Relaxed point defects in GaRhO3 (P63/mmc)

Each is one defect in a periodic cell, named by the atoms that it adds and removes. Nearby atoms may have rearranged, and its site needn't be the most stable one. Unless it was free, the lattice is the bulk crystal's, which may come from another functional.

Zn in place of one Ga atom (Ga17O54Rh18Zn, charge -1), loosely relaxed in r2SCAN:
90
Lattice="9.593 0 0 4.7965 8.3078 0 0 0 11.73" pbc="T T T"
O 9.59 1.849 0.87
O 3.198 1.853 0.924
O 6.392 1.853 0.924
O 4.795 4.617 0.935
O 7.988 4.616 0.925
O 11.194 4.616 0.925
O 6.391 7.383 0.924
O 9.591 7.386 0.938
O 12.792 7.383 0.925
O 1.653 0.898 2.927
O 4.798 0.929 2.933
O 7.943 0.897 2.932
Ga 3.192 1.844 2.934
Ga 6.404 1.845 2.934
Zn 9.594 1.854 2.936
O 3.202 3.697 2.933
O 6.396 3.697 2.933
O 9.595 3.761 2.94
Ga 4.799 4.619 2.933
Ga 8.003 4.616 2.932
Ga 11.187 4.615 2.934
O 4.799 6.464 2.934
O 7.993 6.464 2.933
O 11.197 6.464 2.934
Ga 6.398 7.399 2.936
Ga 9.595 7.388 2.933
Ga 12.792 7.398 2.933
O 3.197 1.852 4.942
O 6.392 1.852 4.942
O 4.795 4.618 4.933
O 7.987 4.616 4.943
O 11.196 4.616 4.943
O 6.39 7.384 4.941
O 9.591 7.386 4.929
O 12.792 7.383 4.943
O 9.591 1.848 4.999
Rh 3.194 0.002 5.87
Rh 6.395 0.003 5.87
Rh 9.591 0.007 5.885
Rh 4.794 2.773 5.875
Rh 7.996 2.768 5.884
Rh 11.186 2.768 5.884
Rh 6.392 5.54 5.875
Rh 9.591 5.538 5.87
Rh 12.79 5.539 5.876
O 1.602 0.922 6.821
O 4.794 0.924 6.811
O 7.986 0.921 6.821
O 3.203 3.698 6.816
O 6.385 3.699 6.815
O 9.59 3.699 6.82
O 4.794 6.455 6.816
O 7.993 6.463 6.811
O 11.189 6.464 6.812
Ga 1.596 0.921 8.799
Ga 4.793 0.922 8.798
Ga 7.989 0.921 8.799
O 3.195 1.845 8.798
O 6.389 1.845 8.797
O 9.589 1.844 8.798
Ga 3.196 3.692 8.799
Ga 6.389 3.692 8.799
Ga 9.589 3.692 8.799
O 4.792 4.614 8.798
O 7.989 4.615 8.798
O 11.189 4.615 8.798
Ga 4.793 6.457 8.798
Ga 7.99 6.46 8.799
Ga 11.188 6.459 8.799
O 6.392 7.381 8.799
O 9.589 7.383 8.798
O 12.786 7.381 8.799
O 1.602 0.921 10.776
O 4.794 0.924 10.785
O 7.986 0.921 10.776
O 3.202 3.698 10.781
O 6.386 3.698 10.781
O 9.591 3.699 10.776
O 4.795 6.454 10.782
O 7.992 6.463 10.785
O 11.189 6.463 10.786
Rh 3.194 0.002 11.727
Rh 6.395 0.002 11.727
Rh 9.591 0.007 11.713
Rh 4.794 2.773 11.721
Rh 7.996 2.768 11.713
Rh 11.185 2.767 11.713
Rh 3.197 5.539 11.722
Rh 6.392 5.539 11.722
Rh 9.591 5.538 11.727

Zn in place of one Ga atom (Ga17O54Rh18Zn, atomic moments summing to 1 μB), loosely relaxed in r2SCAN:
90
Lattice="9.593 0 0 4.7965 8.3078 0 0 0 11.73" pbc="T T T"
O 9.591 1.848 0.847
O 3.198 1.851 0.922
O 6.391 1.852 0.923
O 4.795 4.617 0.929
O 7.99 4.616 0.924
O 11.193 4.616 0.924
O 6.392 7.384 0.922
O 9.592 7.387 0.934
O 12.791 7.384 0.923
O 1.645 0.902 2.93
O 4.798 0.93 2.934
O 7.948 0.9 2.933
Ga 3.191 1.845 2.934
Ga 6.403 1.845 2.934
Zn 9.592 1.851 2.936
O 3.201 3.696 2.934
O 6.396 3.697 2.934
O 9.595 3.751 2.938
Ga 4.798 4.619 2.933
Ga 8.003 4.615 2.933
Ga 11.186 4.614 2.934
O 4.799 6.464 2.933
O 7.993 6.464 2.933
O 11.197 6.463 2.934
Ga 6.397 7.398 2.935
Ga 9.595 7.388 2.934
Ga 12.792 7.396 2.934
O 3.197 1.851 4.944
O 6.392 1.851 4.944
O 4.795 4.618 4.938
O 7.989 4.616 4.945
O 11.193 4.617 4.945
O 6.391 7.385 4.943
O 9.592 7.387 4.933
O 12.791 7.384 4.944
O 9.591 1.849 5.022
Rh 3.194 0.002 5.871
Rh 6.394 0.003 5.871
Rh 9.591 0.001 5.875
Rh 4.793 2.772 5.874
Rh 7.992 2.772 5.876
Rh 11.19 2.772 5.877
Rh 6.393 5.541 5.876
Rh 9.59 5.54 5.87
Rh 12.789 5.54 5.876
O 1.6 0.923 6.813
O 4.794 0.924 6.805
O 7.989 0.923 6.812
O 3.198 3.695 6.81
O 6.391 3.694 6.808
O 9.591 3.698 6.813
O 4.793 6.461 6.811
O 7.993 6.464 6.808
O 11.189 6.464 6.805
Ga 1.596 0.921 8.798
Ga 4.793 0.922 8.798
Ga 7.989 0.921 8.798
O 3.195 1.845 8.798
O 6.39 1.845 8.797
O 9.589 1.844 8.798
Ga 3.196 3.692 8.798
Ga 6.39 3.692 8.798
Ga 9.589 3.692 8.799
O 4.793 4.614 8.798
O 7.989 4.614 8.797
O 11.189 4.614 8.798
Ga 4.793 6.458 8.799
Ga 7.99 6.46 8.798
Ga 11.188 6.46 8.798
O 6.391 7.382 8.799
O 9.589 7.383 8.798
O 12.786 7.382 8.799
O 1.6 0.922 10.784
O 4.795 0.923 10.792
O 7.989 0.922 10.784
O 3.197 3.694 10.786
O 6.391 3.694 10.785
O 9.592 3.697 10.784
O 4.794 6.462 10.789
O 7.993 6.463 10.789
O 11.189 6.463 10.791
Rh 3.195 0.002 11.727
Rh 6.395 0.002 11.727
Rh 9.592 0.002 11.723
Rh 4.795 2.772 11.72
Rh 7.991 2.772 11.722
Rh 11.191 2.77 11.722
Rh 6.393 5.539 11.721
Rh 9.591 5.539 11.727
Rh 12.789 5.539 11.722
